Relaxed surfaces of Pd6Si (Cmcm)

Miller indices refer to the conventional cell with roughly a = 7.8 Å, b = 6.4 Å, c = 8.5 Å. A slab's termination, or an adsorbate's site, needn't be the most stable one. Unless it was free, the lattice is the bulk crystal's, which may come from another functional.

A (110) slab (36 Pd and 6 Si atoms), relaxed in r2SCAN:
42
Lattice="4.9996 0 0 0 8.407 0 0 0 29.3391" pbc="T T F"
Pd 0.073 6.305 7.556
Pd 2.519 4.935 8.048
Pd 2.519 7.675 8.048
Pd 0.034 0.255 8.79
Pd 0.034 3.948 8.79
Pd 1.984 2.102 9.299
Si 3.794 6.305 9.539
Si 4.168 2.102 9.935
Pd 1.086 6.305 10.251
Pd 3.005 4.36 10.671
Pd 3.005 8.251 10.671
Pd 0.48 0.779 11.422
Pd 0.48 3.425 11.422
Pd 2.966 2.102 12.227
Pd 4.258 6.305 12.209
Pd 1.75 5.005 13.006
Pd 1.75 7.606 13.006
Pd 4.217 0.103 13.748
Pd 4.217 4.1 13.748
Pd 1.032 2.102 14.112
Si 3.089 6.305 14.56
Si 3.276 2.102 14.779
Pd 0.334 6.305 15.227
Pd 2.149 4.307 15.591
Pd 2.149 8.304 15.591
Pd 4.616 0.801 16.333
Pd 4.616 3.402 16.333
Pd 2.107 2.102 17.13
Pd 3.4 6.305 17.113
Pd 0.886 4.982 17.917
Pd 0.886 7.628 17.917
Pd 3.36 0.156 18.669
Pd 3.36 4.047 18.669
Pd 0.28 2.102 19.088
Si 2.197 6.305 19.404
Si 2.572 2.102 19.8
Pd 4.382 6.305 20.04
Pd 1.332 4.458 20.549
Pd 1.332 8.152 20.549
Pd 3.847 0.732 21.291
Pd 3.847 3.472 21.291
Pd 1.293 2.102 21.783

A (110) slab (36 Pd and 6 Si atoms), relaxed in r2SCAN:
42
Lattice="4.9996 0 0 0 8.407 0 0 0 28.7191" pbc="T T F"
Pd 3.196 2.102 7.436
Pd 1.788 4.929 7.737
Pd 1.788 7.682 7.737
Pd 4.299 4.379 8.561
Pd 4.299 8.231 8.561
Pd 0.827 2.102 8.87
Si 3.022 6.305 9.249
Si 3.208 2.102 9.663
Pd 0.48 6.305 10.096
Pd 2.076 0.049 10.3
Pd 2.076 4.154 10.3
Pd 4.562 0.785 11.123
Pd 4.562 3.419 11.123
Pd 3.295 6.305 11.654
Pd 2.098 2.102 12.099
Pd 0.872 5.002 12.679
Pd 0.872 7.608 12.679
Pd 3.344 4.243 13.463
Pd 3.344 8.367 13.463
Pd 4.992 2.102 13.764
Si 2.206 6.305 14.243
Si 2.342 2.102 14.476
Pd 4.556 6.305 14.955
Pd 1.205 0.04 15.256
Pd 1.205 4.164 15.256
Pd 3.677 0.799 16.04
Pd 3.677 3.405 16.04
Pd 2.451 6.305 16.62
Pd 1.254 2.102 17.065
Pd 4.987 4.988 17.596
Pd 4.987 7.622 17.596
Pd 2.473 4.253 18.419
Pd 2.473 8.357 18.419
Pd 4.069 2.102 18.623
Si 1.341 6.305 19.056
Si 1.527 2.102 19.47
Pd 3.722 6.305 19.849
Pd 0.25 0.175 20.158
Pd 0.25 4.028 20.158
Pd 2.761 0.725 20.982
Pd 2.761 3.478 20.982
Pd 1.353 6.305 21.284

A (111) slab (36 Pd and 6 Si atoms), relaxed in r2SCAN with the first 14 atoms held:
42
Lattice="4.9996 0 0 0.9084 9.739 0 0 0 25.8956" pbc="T T F"
Pd 1.857 6.884 11.384
Pd 3.02 4.325 11.595
Pd 4.258 1.798 11.753
Pd 1.783 0.205 11.9
Si 4.173 6.54 11.972
Pd 5.162 8.854 12.178
Pd 0.492 4.617 12.682
Pd 1.783 2.451 13.213
Pd 3.02 7.954 13.717
Si 3.101 0.529 13.924
Pd 5.491 6.863 13.996
Pd 3.016 5.27 14.143
Pd 4.254 2.743 14.3
Pd 0.418 0.185 14.512
Pd 4.048 6.652 7.441
Pd 2.899 9.209 7.366
Pd 2.599 2.496 7.553
Pd 5.187 4.034 7.732
Pd 5.094 1.339 7.772
Si 5.094 8.849 7.865
Pd 1.51 7.038 8.328
Pd 2.662 4.791 8.902
Pd 3.051 0.736 9.549
Si 4.004 2.955 9.557
Pd 1.417 9.271 9.775
Pd 3.913 7.778 9.898
Pd 5.137 5.283 10.066
Pd 1.275 2.668 10.217
Pd 0.999 4.4 15.678
Pd 2.137 1.785 15.83
Pd 4.27 9.03 15.998
Pd 1.766 7.537 16.121
Si 3.27 4.114 16.338
Pd 4.224 6.333 16.347
Pd 4.612 2.278 16.994
Pd 0.764 0.031 17.568
Si 3.088 7.959 18.031
Pd 2.18 5.73 18.123
Pd 2.087 3.035 18.163
Pd 4.676 4.573 18.342
Pd 3.226 0.416 18.455
Pd 5.284 7.599 18.529

A (001) slab (48 Pd and 8 Si atoms), relaxed in r2SCAN with the first 26 atoms held:
56
Lattice="4.9996 0 0 1.8168 9.8328 0 0 0 31.0939" pbc="T T F"
Pd 1.071 0.891 12.144
Pd 4.837 4.025 12.144
Pd 1.98 5.808 12.144
Pd 5.745 8.941 12.144
Pd 2.308 3.234 12.945
Pd 3.217 8.151 12.945
Pd 2.765 0.583 14.246
Pd 4.833 2.303 14.246
Si 0.991 4.818 14.246
Pd 3.673 5.499 14.246
Pd 5.741 7.22 14.246
Si 1.899 9.734 14.246
Pd 2.308 3.234 15.547
Pd 3.217 8.151 15.547
Pd 1.071 0.891 16.348
Pd 4.837 4.025 16.348
Pd 1.98 5.808 16.348
Pd 5.745 8.941 16.348
Pd 3.6 1.682 17.149
Pd 4.508 6.599 17.149
Si 4.917 0.099 18.45
Pd 1.075 2.613 18.45
Pd 3.143 4.334 18.45
Si 5.826 5.015 18.45
Pd 1.984 7.53 18.45
Pd 4.051 9.25 18.45
Pd 2.867 8.265 7.695
Pd 5.412 9.248 7.898
Pd 0.831 1.069 8.042
Pd 2.261 5.633 7.993
Pd 5.079 3.96 8.051
Pd 4.788 6.635 8.412
Pd 3.3 2.009 8.567
Si 4.748 0.107 9.897
Si 5.908 5.067 9.997
Pd 1.905 7.533 10.046
Pd 3.235 4.339 10.077
Pd 3.932 9.298 10.112
Pd 1.117 2.672 10.186
Pd 4.473 6.626 11.139
Pd 3.611 1.684 11.207
Pd 3.654 1.631 19.767
Pd 4.427 6.676 19.803
Pd 1.136 0.794 20.522
Pd 4.855 4.043 20.488
Pd 1.971 5.854 20.554
Pd 5.774 8.857 20.581
Pd 2.327 3.214 21.289
Pd 3.273 8.1 21.87
Si 1.828 9.829 22.47
Pd 4.877 2.36 22.633
Si 1.008 4.807 22.55
Pd 3.703 5.351 22.636
Pd 2.745 0.673 22.651
Pd 5.786 7.149 22.683
Pd 2.204 3.35 23.89

A (100) slab (36 Pd and 6 Si atoms), relaxed in r2SCAN:
42
Lattice="6.396 0 0 0 8.407 0 0 0 24.7531" pbc="T T F"
Pd 0 0 7.157
Pd 0 4.203 7.157
Pd 4.487 2.102 7.37
Pd 1.909 6.305 7.37
Pd 2.192 0.797 8.492
Si 0.13 2.102 8.521
Pd 2.192 3.406 8.492
Pd 4.204 5.001 8.492
Si 6.266 6.305 8.521
Pd 4.204 7.61 8.492
Pd 0 0 9.916
Pd 0 4.203 9.916
Pd 4.549 2.102 9.98
Pd 1.847 6.305 9.98
Pd 3.198 0 10.981
Pd 1.324 2.102 11.025
Pd 3.198 4.203 10.981
Pd 5.072 6.305 11.025
Pd 5.393 0.793 12.377
Si 3.329 2.102 12.377
Pd 5.393 3.41 12.377
Pd 1.003 4.997 12.377
Si 3.067 6.305 12.377
Pd 1.003 7.613 12.377
Pd 1.324 2.102 13.728
Pd 5.072 6.305 13.728
Pd 3.198 0 13.772
Pd 3.198 4.203 13.772
Pd 0 0 14.837
Pd 4.549 2.102 14.773
Pd 0 4.203 14.837
Pd 1.847 6.305 14.773
Si 0.13 2.102 16.232
Si 6.266 6.305 16.232
Pd 2.192 0.797 16.261
Pd 2.192 3.406 16.261
Pd 4.204 5.001 16.261
Pd 4.204 7.61 16.261
Pd 4.487 2.102 17.383
Pd 1.909 6.305 17.383
Pd 0 0 17.597
Pd 0 4.203 17.597

A (113) slab (60 Pd and 10 Si atoms), relaxed in r2SCAN with the first 26 atoms held:
70
Lattice="4.9996 0 0 -2.2745 16.9769 0 0 0 25.5701" pbc="T T F"
Pd 3.217 11.641 10.662
Pd -0.418 14.253 10.671
Pd 3.928 1.307 10.792
Pd 1.075 5.393 10.882
Si 1.899 13.661 11.008
Pd 1.98 9.209 11.126
Pd -0.163 7.66 12.009
Si -0.082 3.208 12.128
Pd 0.742 11.476 12.253
Pd 2.888 15.562 12.344
Pd 2.235 2.616 12.465
Pd 3.6 5.228 12.474
Pd 0.417 16.645 12.648
Pd 3.217 12.929 12.922
Pd 2.308 7.369 13.097
Pd -1.326 9.981 13.105
Pd 0.746 14.013 13.226
Pd 0.167 1.121 13.317
Si 0.991 9.389 13.443
Pd 1.071 4.938 13.561
Pd 3.928 3.389 14.444
Si 1.735 15.914 14.562
Pd -0.167 7.205 14.688
Pd 1.98 11.29 14.778
Pd 2.691 0.957 14.908
Pd -0.948 15.322 14.899
Pd 1.783 16.152 7.232
Pd 0.51 13.555 7.371
Si 1.907 11.722 7.577
Pd -0.186 2.9 7.66
Pd 2.039 6.93 7.683
Pd -0.513 8.198 7.696
Pd -0.836 11.043 7.662
Pd 2.261 4.248 7.929
Pd -0.716 15.851 8.138
Pd 2.608 1.426 8.227
Pd -0.227 5.546 8.299
Pd 1.961 9.581 8.422
Si 0.059 0.814 8.599
Pd 2.976 13.537 8.591
Si 0.75 7.423 9.628
Pd 0.736 11.984 9.622
Pd 1.683 15.711 9.842
Pd 1.103 2.833 10.011
Pd -0.496 9.471 10
Pd 3.16 6.882 10.108
Pd 3.58 3.96 10.175
Pd 1.402 0.153 10.452
Pd -0.493 12.444 15.119
Pd 2.328 8.637 15.395
Pd 2.748 5.715 15.463
Pd 1.405 3.127 15.57
Pd -0.194 9.764 15.559
Pd 1.95 13.864 15.728
Pd 0.172 0.613 15.948
Si 0.158 5.174 15.942
Si 0.85 11.783 16.971
Pd 0.658 16.037 16.979
Pd 3.947 3.016 17.148
Pd 1.135 7.052 17.271
Pd 3.3 11.171 17.343
Pd -0.65 13.724 17.432
Pd 3.647 8.35 17.641
Pd 1.745 1.554 17.908
Pd 1.422 4.4 17.874
Pd 3.869 5.667 17.887
Pd 1.095 9.697 17.91
Si 4.001 0.875 17.993
Pd -1.876 16.02 18.199
Pd 1.851 13.422 18.339

A (310) slab (60 Pd and 10 Si atoms), relaxed in r2SCAN:
70
Lattice="8.407 0 0 0 10.3351 0 0 0 26.076" pbc="T T F"
Si 2.102 10.231 7.58
Pd 2.102 5.692 7.672
Pd 2.102 2.214 7.79
Pd 0.782 8.328 7.938
Pd 3.421 8.328 7.938
Pd 4.259 3.819 8.156
Pd 8.352 3.819 8.156
Pd 4.258 0.539 8.343
Pd 8.353 0.539 8.343
Pd 4.989 6.385 8.638
Pd 7.622 6.385 8.638
Pd 6.305 9.016 8.993
Pd 6.305 2.132 9.05
Si 6.305 4.493 9.393
Si 2.102 4.278 9.497
Pd 2.102 10.122 9.989
Pd 2.102 6.671 10.111
Pd 0.792 2.379 10.297
Pd 3.411 2.379 10.297
Pd 4.214 8.269 10.546
Pd 8.396 8.269 10.546
Pd 0.041 4.912 10.751
Pd 4.162 4.912 10.751
Pd 5.004 0.485 11
Pd 7.607 0.485 11
Pd 6.305 6.478 11.275
Pd 6.305 3.214 11.47
Si 6.305 8.869 11.664
Si 2.102 8.658 11.918
Pd 2.102 4.076 12.342
Pd 2.102 0.675 12.5
Pd 0.79 6.767 12.676
Pd 3.413 6.767 12.676
Pd 0.015 2.328 12.947
Pd 4.188 2.328 12.947
Pd 4.219 9.326 13.129
Pd 8.392 9.326 13.129
Pd 4.994 4.887 13.4
Pd 7.617 4.887 13.4
Pd 6.305 0.643 13.576
Pd 6.305 7.578 13.734
Si 6.305 2.996 14.158
Si 2.102 2.785 14.412
Pd 2.102 8.439 14.606
Pd 2.102 5.175 14.801
Pd 0.8 0.834 15.076
Pd 3.403 0.834 15.076
Pd 4.245 6.741 15.325
Pd 8.366 6.741 15.325
Pd 0.011 3.385 15.53
Pd 4.192 3.385 15.53
Pd 4.996 9.275 15.779
Pd 7.615 9.275 15.779
Pd 6.305 4.983 15.965
Pd 6.305 1.531 16.087
Si 6.305 7.375 16.579
Si 2.102 7.161 16.683
Pd 2.102 9.522 17.026
Pd 2.102 2.637 17.083
Pd 0.785 5.268 17.438
Pd 3.418 5.268 17.438
Pd 0.054 0.779 17.733
Pd 4.149 0.779 17.733
Pd 0.055 7.834 17.92
Pd 4.148 7.834 17.92
Pd 4.986 3.325 18.138
Pd 7.625 3.325 18.138
Pd 6.305 9.44 18.286
Pd 6.305 5.961 18.404
Si 6.305 1.422 18.496

A (112) slab (48 Pd and 8 Si atoms), relaxed in r2SCAN with the first 22 atoms held:
56
Lattice="4.9996 0 0 1.8168 12.9368 0 0 0 27.0596" pbc="T T F"
Pd 1.4 6.396 11.399
Pd 3.02 1.049 11.493
Pd 3.928 7.517 11.493
Pd 1.857 3.535 12.133
Si 4.917 9.636 12.447
Pd 3.6 11.685 12.407
Pd 0.492 0.968 12.616
Si 4.173 3.017 12.576
Pd 2.235 9.118 12.89
Pd 5.162 5.136 13.53
Pd 6.071 11.604 13.53
Pd 2.691 6.257 13.625
Pd 5.166 7.81 14.008
Pd 3.016 1.106 14.21
Pd 0.492 2.659 14.594
Pd 3.02 3.781 14.688
Pd 3.928 10.249 14.688
Pd 2.765 12.735 15.328
Si 4.009 5.899 15.642
Pd 2.691 7.948 15.602
Pd 6.399 10.168 15.811
Si 5.082 12.217 15.771
Pd 2.769 0.636 7.255
Pd 2.144 12.313 7.396
Pd 5.291 2.121 7.777
Pd 4.84 8.402 8.088
Pd 2.316 9.745 8.078
Pd 4.859 11.083 8.248
Pd 3.927 4.747 8.29
Pd 2.58 7.13 8.958
Si 4.137 0.459 9.163
Pd 2.726 2.458 9.176
Pd 1.392 4.675 9.329
Si 4.958 6.578 9.45
Pd 3.262 12.807 9.768
Pd 5.187 2.411 10.385
Pd 6.08 8.921 10.421
Pd 3.557 10.012 10.385
Pd 6.043 11.615 10.761
Pd 3.901 4.835 10.999
Pd 1.344 5.369 16.082
Pd 4.181 1.378 16.652
Pd 5.172 7.787 16.697
Pd 1.732 2.601 16.825
Pd 4.196 4.086 17.152
Pd 3.937 10.448 17.402
Pd 6.418 11.891 17.855
Pd 2.1 0.184 18.003
Pd 2.926 6.475 18.016
Pd 1.75 9.122 18.414
Si 3.987 8.472 18.624
Si 2.964 2.367 18.782
Pd 1.497 4.307 18.853
Pd 5.216 1.865 19.087
Pd 5.398 6.765 19.256
Pd 3.986 4.308 19.789

A (101) slab (48 Pd and 8 Si atoms), relaxed in r2SCAN with the first 20 atoms held:
56
Lattice="6.396 0 0 0 11.3909 0 0 0 24.7742" pbc="T T F"
Pd 0 0.078 10.579
Pd 3.198 5.774 10.579
Si 0.128 2.57 10.969
Si 3.07 8.265 10.969
Pd 0 5.061 11.359
Pd 3.198 10.757 11.359
Pd 2.189 3.53 11.847
Pd 1.009 9.225 11.847
Pd 4.519 1.662 11.962
Pd 5.075 7.358 11.962
Pd 1.321 0.884 12.813
Pd 1.877 6.58 12.813
Pd 4.207 4.712 12.928
Pd 5.387 10.407 12.928
Pd 0 3.181 13.416
Pd 3.198 8.876 13.416
Si 6.268 5.672 13.805
Si 3.326 11.367 13.805
Pd 3.198 2.468 14.195
Pd 0 8.164 14.195
Pd 5.369 4.21 7.307
Pd 4.225 9.906 7.307
Pd 1.93 0.283 7.359
Pd 1.268 5.978 7.359
Pd 3.031 2.797 7.718
Pd 0.167 8.493 7.718
Si 3.324 5.133 8.201
Si 6.27 10.828 8.201
Pd 6.389 1.922 8.375
Pd 3.205 7.617 8.375
Pd 4.214 0.5 8.983
Pd 5.38 6.196 8.983
Pd 1.249 4.174 9.239
Pd 1.949 9.869 9.239
Pd 4.539 3.422 9.912
Pd 5.055 9.117 9.912
Pd 2.158 1.605 10.056
Pd 1.04 7.3 10.056
Pd 5.356 0.941 14.718
Pd 4.238 6.637 14.718
Pd 1.857 4.82 14.862
Pd 1.341 10.515 14.862
Pd 5.147 4.068 15.535
Pd 4.447 9.763 15.535
Pd 1.016 2.046 15.791
Pd 2.182 7.741 15.791
Pd 3.191 0.624 16.399
Pd 0.007 6.32 16.399
Si 3.072 3.109 16.573
Si 0.126 8.804 16.573
Pd 3.365 5.445 17.057
Pd 6.229 11.14 17.057
Pd 5.128 2.263 17.415
Pd 4.466 7.959 17.415
Pd 1.027 4.031 17.468
Pd 2.171 9.727 17.468

A (011) slab (60 Pd and 10 Si atoms), relaxed in r2SCAN:
70
Lattice="7.686 0 0 0 10.5634 0 0 0 26.9742" pbc="T T F"
Pd 0 1.352 7.424
Pd 0 5.783 7.485
Si 0 8.079 7.462
Pd 2.433 7.221 8.157
Pd 5.253 7.221 8.157
Pd 2.438 4.488 8.383
Pd 5.248 4.488 8.383
Pd 1.347 9.719 8.43
Pd 6.339 9.719 8.43
Pd 2.414 1.69 8.858
Pd 5.272 1.69 8.858
Pd 0 3.53 9.034
Pd 3.843 9.747 9.31
Pd 0 7.365 9.624
Si 0 1.138 9.684
Si 3.843 5.98 9.69
Pd 3.843 3.719 10.604
Pd 1.399 5.276 10.813
Pd 6.287 5.276 10.813
Pd 2.455 7.825 10.82
Pd 5.231 7.825 10.82
Pd 1.393 10.325 11.128
Pd 6.293 10.325 11.128
Pd 3.843 1.18 11.187
Pd 1.401 2.521 11.199
Pd 6.285 2.521 11.199
Si 3.843 9.543 11.814
Pd 0 7.995 12.097
Pd 3.843 5.881 12.18
Si 0 4.309 12.447
Pd 2.485 3.672 13.424
Pd 5.201 3.672 13.424
Pd 2.452 0.882 13.487
Pd 5.234 0.882 13.487
Pd 0 2.163 13.47
Pd 1.412 6.163 13.487
Pd 6.274 6.163 13.487
Pd 2.485 8.655 13.55
Pd 5.201 8.655 13.55
Pd 0 10.163 13.504
Si 0 8.017 14.527
Pd 3.843 6.445 14.794
Pd 0 4.332 14.877
Si 3.843 2.783 15.16
Pd 3.843 0.583 15.787
Pd 1.393 2.002 15.846
Pd 6.293 2.002 15.846
Pd 1.401 9.806 15.775
Pd 6.285 9.806 15.775
Pd 2.455 4.501 16.155
Pd 5.231 4.501 16.155
Pd 1.399 7.051 16.161
Pd 6.287 7.051 16.161
Pd 3.843 8.607 16.37
Si 0 0.626 17.291
Si 3.843 6.347 17.284
Pd 0 4.961 17.351
Pd 3.843 2.58 17.664
Pd 0 8.797 17.94
Pd 2.414 0.074 18.116
Pd 5.272 0.074 18.116
Pd 1.347 2.608 18.544
Pd 6.339 2.608 18.544
Pd 2.438 7.839 18.592
Pd 5.248 7.839 18.592
Pd 2.433 5.105 18.817
Pd 5.253 5.105 18.817
Si 0 4.248 19.512
Pd 0 6.544 19.49
Pd 0 0.411 19.551
